Relaxed structures from a DFT study of AlCl3 adsorbed on chlorinated α-Al2O3(0001), with 5.1 terminal Cl and 5.1 bridging OH per nm²

They can include metastable forms and reference structures, such as a clean host or a free molecule. Learned potentials proposed many of the starting structures, and made any amorphous part.

A slab (Al57Cl17H14O84), relaxed in r2SCAN+rVV10 with the first 49 atoms held:
172
Lattice="12.5758 0 0 -6.2879 10.891 0 0 0 33" pbc="T T F"
Cl 7.958 1.451 5
Cl 3.473 2.996 5
Cl -1.035 4.543 5
Cl 7.07 6.114 5
Cl 2.557 7.667 5
Cl -1.926 9.218 5
Cl 6.163 10.778 5.001
H 1.761 1.189 6.833
H 9.84 2.751 6.829
H 5.354 4.301 6.833
H 0.86 5.86 6.831
H -3.632 7.416 6.831
H 4.453 8.972 6.831
H -0.038 10.528 6.832
Al 7.937 1.525 7.087
Al 3.446 3.079 7.087
Al -1.046 4.635 7.087
Al 7.04 6.192 7.087
Al 2.547 7.748 7.087
Al -1.944 9.303 7.087
Al 6.141 10.86 7.087
O 1.212 1.088 7.631
O 9.296 2.645 7.631
O 4.805 4.2 7.631
O 0.312 5.756 7.629
O -4.177 7.312 7.631
O 3.905 8.868 7.629
O -0.585 10.424 7.63
O 10.987 0.624 7.8
O 3.785 1.535 7.829
O 6.496 2.179 7.801
O -0.706 3.09 7.828
O 2.005 3.735 7.8
O 7.378 4.646 7.828
O -2.487 5.291 7.801
O 2.886 6.202 7.827
O 5.598 6.847 7.8
O -1.605 7.758 7.828
O 1.106 8.403 7.801
O 6.479 9.314 7.828
O -3.385 9.959 7.801
O 1.988 10.87 7.827
Al 5.338 1.126 8.641
Al 0.847 2.682 8.64
Al 8.931 4.238 8.641
Al 4.44 5.794 8.639
Al -0.051 7.349 8.64
Al -4.543 8.906 8.641
Al 3.542 10.462 8.64
Al 2.734 0.522 8.987
Al 10.818 2.078 8.986
Al 6.327 3.632 8.985
Al 1.838 5.187 8.989
Al -2.653 6.743 8.987
Al 5.43 8.298 8.985
Al 0.937 9.855 8.983
O 4.303 0.081 9.878
O 6.743 0.543 9.902
O 9.608 0.964 9.918
O -0.184 1.639 9.883
O 2.256 2.107 9.921
O 5.115 2.519 9.923
O 7.904 3.191 9.873
O 10.347 3.66 9.922
O 0.629 4.074 9.936
O 3.407 4.744 9.883
O 5.847 5.212 9.911
O 8.718 5.632 9.924
O -1.08 6.297 9.886
O 1.354 6.766 9.914
O 4.22 7.186 9.92
O 7.005 7.856 9.879
O -3.136 8.326 9.909
O -0.272 8.741 9.92
O 2.51 9.413 9.875
O 4.949 9.881 9.906
O -4.765 10.303 9.921
Al 12.559 0.004 10.726
Al 8.066 1.558 10.723
Al 3.583 3.118 10.748
Al 7.174 6.222 10.737
Al 2.682 7.782 10.733
Al -1.809 9.338 10.727
Al -0.907 4.673 10.755
Al 5.399 1.029 11.24
Al 9.008 4.144 11.244
Al 4.51 5.7 11.248
Al -4.474 8.804 11.243
Al 3.608 10.362 11.24
Al 0.917 2.59 11.25
Al 0.018 7.25 11.251
O 6.729 2.036 12.045
O 7.473 4.741 12.044
O -1.53 7.841 12.048
O 8.355 0.062 12.051
O 11.223 0.489 12.055
O 1.09 0.963 12.111
O 3.862 1.63 12.07
O 9.177 2.509 12.091
O -0.617 3.186 12.091
O 2.236 3.603 12.108
O 4.679 4.062 12.098
O -2.244 5.155 12.095
O 0.192 5.616 12.129
O 2.965 6.289 12.051
O 5.84 6.714 12.065
O 8.28 7.175 12.104
O 1.343 8.267 12.066
O 3.781 8.735 12.091
O 6.563 9.399 12.053
O -3.155 9.824 12.063
O -0.716 10.292 12.085
Al 2.663 0.51 13.007
Al 10.733 2.071 12.998
Al 6.264 3.616 12.985
Al 1.771 5.188 13.024
Al -2.729 6.742 13.015
Al 5.351 8.286 13.007
Al 0.852 9.848 13
Al 8.132 1.453 13.315
Al 7.257 6.133 13.335
Al 2.745 7.695 13.325
Al -1.756 9.244 13.313
Al 6.332 10.786 13.312
Al 3.661 3.038 13.36
Al -0.844 4.588 13.375
O 9.682 1.048 14.141
O 6.095 5.064 14.142
O 4.286 7.275 14.121
O -0.213 8.832 14.105
O 6.976 0.412 14.177
O 2.505 1.976 14.222
O 5.207 2.598 14.154
O -2.009 3.536 14.229
O 0.711 4.155 14.229
O 8.809 5.718 14.177
O 1.596 6.631 14.177
O -2.907 8.197 14.174
O 5.176 9.749 14.167
O -4.698 10.395 14.152
O -0.346 1.494 14.316
O 7.751 3.047 14.258
O -2.12 10.829 14.338
O 3.339 4.636 14.41
O -1.158 6.192 14.419
O 6.884 7.707 14.379
O 2.379 9.267 14.377
Al 1.023 2.572 14.846
Al 5.532 1.054 14.896
Al 9.082 4.154 14.905
Al 4.711 5.78 14.897
Al 0.197 7.349 14.914
Al -4.351 8.848 14.893
Al 3.732 10.393 14.89
H 11.674 1.365 15.106
H 7.25 2.956 15.091
H 2.796 4.549 15.227
H -1.668 6.011 15.227
H 6.403 7.493 15.219
H 1.876 9.09 15.208
H -2.624 10.685 15.159
Cl 5.365 6.361 16.83
Cl 8.518 3.966 16.923
Cl 0.661 8.005 16.869
Cl 5.4 1.085 16.982
Cl 0.784 2.039 16.985
Cl -4.217 9.034 16.974
Cl 3.852 10.587 16.97
Cl 2.527 4.857 17.348
Cl -0.998 5.026 17.401
Al 0.724 4.045 18.137
Cl 0.73 3.514 20.137

A slab (Al57Cl17H14O84), relaxed in r2SCAN+rVV10 with the first 49 atoms held:
172
Lattice="12.5758 0 0 -6.2879 10.891 0 0 0 33" pbc="T T F"
Cl 7.958 1.451 5
Cl 3.473 2.996 5
Cl -1.035 4.543 5
Cl 7.07 6.114 5
Cl 2.557 7.667 5
Cl -1.926 9.218 5
Cl 6.163 10.778 5.001
H 1.761 1.189 6.833
H 9.84 2.751 6.829
H 5.354 4.301 6.833
H 0.86 5.86 6.831
H -3.632 7.416 6.831
H 4.453 8.972 6.831
H -0.038 10.528 6.832
Al 7.937 1.525 7.087
Al 3.446 3.079 7.087
Al -1.046 4.635 7.087
Al 7.04 6.192 7.087
Al 2.547 7.748 7.087
Al -1.944 9.303 7.087
Al 6.141 10.86 7.087
O 1.212 1.088 7.631
O 9.296 2.645 7.631
O 4.805 4.2 7.631
O 0.312 5.756 7.629
O -4.177 7.312 7.631
O 3.905 8.868 7.629
O -0.585 10.424 7.63
O 10.987 0.624 7.8
O 3.785 1.535 7.829
O 6.496 2.179 7.801
O -0.706 3.09 7.828
O 2.005 3.735 7.8
O 7.378 4.646 7.828
O -2.487 5.291 7.801
O 2.886 6.202 7.827
O 5.598 6.847 7.8
O -1.605 7.758 7.828
O 1.106 8.403 7.801
O 6.479 9.314 7.828
O -3.385 9.959 7.801
O 1.988 10.87 7.827
Al 5.338 1.126 8.641
Al 0.847 2.682 8.64
Al 8.931 4.238 8.641
Al 4.44 5.794 8.639
Al -0.051 7.349 8.64
Al -4.543 8.906 8.641
Al 3.542 10.462 8.64
Al 2.734 0.52 8.987
Al 10.82 2.077 8.987
Al 6.329 3.631 8.987
Al 1.836 5.186 8.985
Al -2.656 6.744 8.985
Al 5.43 8.301 8.987
Al 0.937 9.855 8.984
O 4.309 0.077 9.876
O 6.749 0.545 9.914
O 9.613 0.964 9.928
O -0.187 1.634 9.883
O 2.253 2.102 9.911
O 5.121 2.52 9.92
O 7.904 3.187 9.884
O 10.338 3.656 9.915
O 0.625 4.074 9.923
O 3.41 4.746 9.877
O 5.848 5.215 9.911
O 8.711 5.632 9.921
O -1.084 6.301 9.877
O 1.356 6.767 9.906
O 4.219 7.189 9.921
O 7 7.86 9.881
O -3.137 8.325 9.91
O -0.272 8.743 9.92
O 2.513 9.416 9.878
O 4.953 9.886 9.92
O -4.764 10.298 9.926
Al 12.566 0.008 10.748
Al 8.074 1.556 10.742
Al 3.579 3.113 10.733
Al -0.913 4.671 10.736
Al 7.174 6.227 10.733
Al 2.678 7.782 10.725
Al -1.812 9.337 10.733
Al 5.411 1.031 11.241
Al 0.912 2.59 11.248
Al 9.002 4.134 11.249
Al 4.51 5.696 11.243
Al 0.014 7.249 11.239
Al -4.479 8.812 11.245
Al 3.617 10.368 11.247
O 3.874 1.625 12.043
O 1.343 8.264 12.05
O 8.367 0.073 12.061
O 11.219 0.49 12.104
O 1.085 0.951 12.094
O 6.738 2.042 12.07
O 9.179 2.504 12.127
O -0.633 3.177 12.062
O 2.242 3.603 12.067
O 4.684 4.065 12.096
O 7.461 4.734 12.053
O -2.253 5.155 12.067
O 0.184 5.623 12.096
O 2.969 6.286 12.055
O 5.833 6.713 12.068
O 8.27 7.181 12.096
O -1.523 7.849 12.054
O 3.789 8.738 12.106
O 6.559 9.407 12.075
O -3.148 9.823 12.065
O -0.71 10.289 12.097
Al 2.663 0.512 12.983
Al 10.751 2.072 13.039
Al 6.253 3.625 12.998
Al 1.754 5.176 13.011
Al -2.735 6.74 12.994
Al 5.357 8.29 13.011
Al 0.862 9.846 12.979
Al 8.139 1.464 13.347
Al 3.659 3.022 13.329
Al -0.859 4.578 13.331
Al 7.237 6.131 13.328
Al 2.745 7.676 13.314
Al -1.74 9.243 13.336
Al -6.223 10.817 13.357
O 2.499 1.953 14.142
O 5.207 2.6 14.147
O 0.687 4.167 14.131
O 8.79 5.723 14.135
O -0.184 8.824 14.146
O 6.983 0.404 14.178
O 9.683 1.038 14.217
O -2.013 3.532 14.202
O 6.078 5.08 14.171
O 1.59 6.639 14.175
O 4.29 7.28 14.15
O -2.899 8.192 14.18
O 5.199 9.76 14.227
O -4.67 10.383 14.152
O 2.359 9.283 14.291
O -0.263 1.524 14.388
O 7.774 3.053 14.369
O 3.289 4.593 14.381
O -1.218 6.169 14.352
O 6.87 7.718 14.357
O -2.099 10.831 14.357
Al 5.544 1.061 14.898
Al 1.107 2.661 14.895
Al 9.116 4.195 14.911
Al 4.636 5.733 14.896
Al 0.145 7.279 14.894
Al -4.342 8.839 14.897
Al 3.721 10.36 14.877
H -1.767 6.07 15.15
H 1.779 9.178 15.065
H -2.659 10.729 15.146
H -0.791 1.411 15.22
H 7.219 2.954 15.163
H 2.81 4.384 15.219
H 6.358 7.573 15.175
Cl 1.713 3.162 16.856
Cl 5.586 1.153 16.983
Cl 8.985 4.428 16.981
Cl 4.751 5.914 16.975
Cl 0.118 7.369 16.981
Cl -4.387 8.937 16.982
Cl 3.394 9.68 16.956
Cl 11.216 1.746 17.147
Al 10.397 0.339 18.562
Cl 8.644 1.031 19.434
Cl 5.53 10.187 19.657

A slab (Al56Cl14H14O84), relaxed in r2SCAN+rVV10 with the first 49 atoms held:
168
Lattice="12.5758 0 0 -6.2879 10.891 0 0 0 29" pbc="T T F"
Cl 7.958 1.451 5
Cl 3.473 2.996 5
Cl -1.035 4.543 5
Cl 7.07 6.114 5
Cl 2.557 7.667 5
Cl -1.926 9.218 5
Cl 6.163 10.778 5.001
H 1.761 1.189 6.833
H 9.84 2.751 6.829
H 5.354 4.301 6.833
H 0.86 5.86 6.831
H -3.632 7.416 6.831
H 4.453 8.972 6.831
H -0.038 10.528 6.832
Al 7.937 1.525 7.087
Al 3.446 3.079 7.087
Al -1.046 4.635 7.087
Al 7.04 6.192 7.087
Al 2.547 7.748 7.087
Al -1.944 9.303 7.087
Al 6.141 10.86 7.087
O 1.212 1.088 7.631
O 9.296 2.645 7.631
O 4.805 4.2 7.631
O 0.312 5.756 7.629
O -4.177 7.312 7.631
O 3.905 8.868 7.629
O -0.585 10.424 7.63
O 10.987 0.624 7.8
O 3.785 1.535 7.829
O 6.496 2.179 7.801
O -0.706 3.09 7.828
O 2.005 3.735 7.8
O 7.378 4.646 7.828
O -2.487 5.291 7.801
O 2.886 6.202 7.827
O 5.598 6.847 7.8
O -1.605 7.758 7.828
O 1.106 8.403 7.801
O 6.479 9.314 7.828
O -3.385 9.959 7.801
O 1.988 10.87 7.827
Al 5.338 1.126 8.641
Al 0.847 2.682 8.64
Al 8.931 4.238 8.641
Al 4.44 5.794 8.639
Al -0.051 7.349 8.64
Al -4.543 8.906 8.641
Al 3.542 10.462 8.64
Al 2.735 0.52 8.987
Al 10.819 2.076 8.986
Al 6.328 3.632 8.986
Al 1.837 5.188 8.986
Al -2.655 6.744 8.986
Al 5.43 8.3 8.986
Al 0.938 9.855 8.986
O 4.308 0.078 9.88
O 6.746 0.546 9.912
O 9.61 0.964 9.923
O -0.183 1.634 9.879
O 2.255 2.102 9.913
O 5.119 2.52 9.924
O 7.901 3.19 9.88
O 10.339 3.658 9.913
O 0.627 4.076 9.923
O 3.41 4.746 9.879
O 5.848 5.214 9.912
O 8.711 5.632 9.923
O -1.082 6.301 9.88
O 1.357 6.769 9.912
O 4.22 7.188 9.922
O 7.003 7.858 9.879
O -3.135 8.325 9.913
O -0.271 8.743 9.923
O 2.511 9.414 9.879
O 4.95 9.881 9.912
O -4.763 10.299 9.923
Al 12.562 0.003 10.737
Al 8.071 1.559 10.737
Al 3.58 3.115 10.737
Al -0.912 4.671 10.737
Al 7.173 6.227 10.737
Al 2.681 7.783 10.736
Al -1.81 9.338 10.737
Al 5.408 1.03 11.245
Al 0.917 2.585 11.245
Al 9.001 4.141 11.245
Al 4.51 5.697 11.244
Al 0.018 7.253 11.245
Al -4.473 8.809 11.245
Al 3.611 10.365 11.244
O 8.36 0.068 12.058
O 11.224 0.488 12.069
O 1.087 0.954 12.103
O 3.869 1.624 12.059
O 6.733 2.043 12.069
O 9.172 2.51 12.103
O -0.623 3.18 12.059
O 2.242 3.599 12.07
O 4.681 4.066 12.103
O 7.462 4.736 12.058
O -2.25 5.155 12.07
O 0.189 5.622 12.103
O 2.97 6.291 12.058
O 5.835 6.711 12.069
O 8.274 7.178 12.103
O -1.521 7.847 12.059
O 1.343 8.267 12.069
O 3.782 8.734 12.102
O 6.563 9.403 12.058
O -3.148 9.823 12.069
O -0.709 10.29 12.103
Al 2.66 0.512 13.002
Al 10.744 2.068 13.001
Al 6.253 3.624 13.001
Al 1.762 5.18 13.002
Al -2.73 6.736 13.002
Al 5.354 8.292 13.001
Al 0.863 9.848 13.001
Al 8.14 1.463 13.336
Al 3.649 3.019 13.337
Al -0.842 4.575 13.336
Al 7.242 6.131 13.336
Al 2.751 7.687 13.335
Al -1.741 9.242 13.336
Al -6.232 10.799 13.336
O 6.983 0.412 14.182
O 9.692 1.05 14.154
O 2.491 1.968 14.182
O 5.201 2.606 14.155
O -1.999 3.524 14.182
O 0.71 4.161 14.155
O 6.085 5.079 14.181
O 8.794 5.717 14.154
O 1.594 6.635 14.181
O 4.303 7.274 14.153
O -2.898 8.191 14.182
O -0.189 8.829 14.154
O 5.186 9.747 14.181
O -4.681 10.385 14.155
O -0.31 1.498 14.357
O 7.775 3.054 14.357
O 3.285 4.611 14.359
O -1.207 6.166 14.359
O 6.877 7.722 14.358
O 2.385 9.278 14.357
O -2.106 10.834 14.357
Al 5.542 1.063 14.898
Al 1.049 2.618 14.899
Al 9.134 4.175 14.899
Al 4.645 5.732 14.898
Al 0.153 7.287 14.898
Al -4.34 8.842 14.899
Al 3.744 10.398 14.898
H 11.723 1.388 15.158
H 7.232 2.946 15.158
H 2.742 4.501 15.16
H -1.75 6.056 15.16
H 6.334 7.612 15.159
H 1.842 9.169 15.158
H -2.647 10.723 15.159
Cl 5.536 1.147 16.985
Cl 1.04 2.698 16.986
Cl 9.124 4.26 16.985
Cl 4.652 5.829 16.984
Cl 0.155 7.379 16.985
Cl -4.347 8.926 16.986
Cl 3.737 10.482 16.985
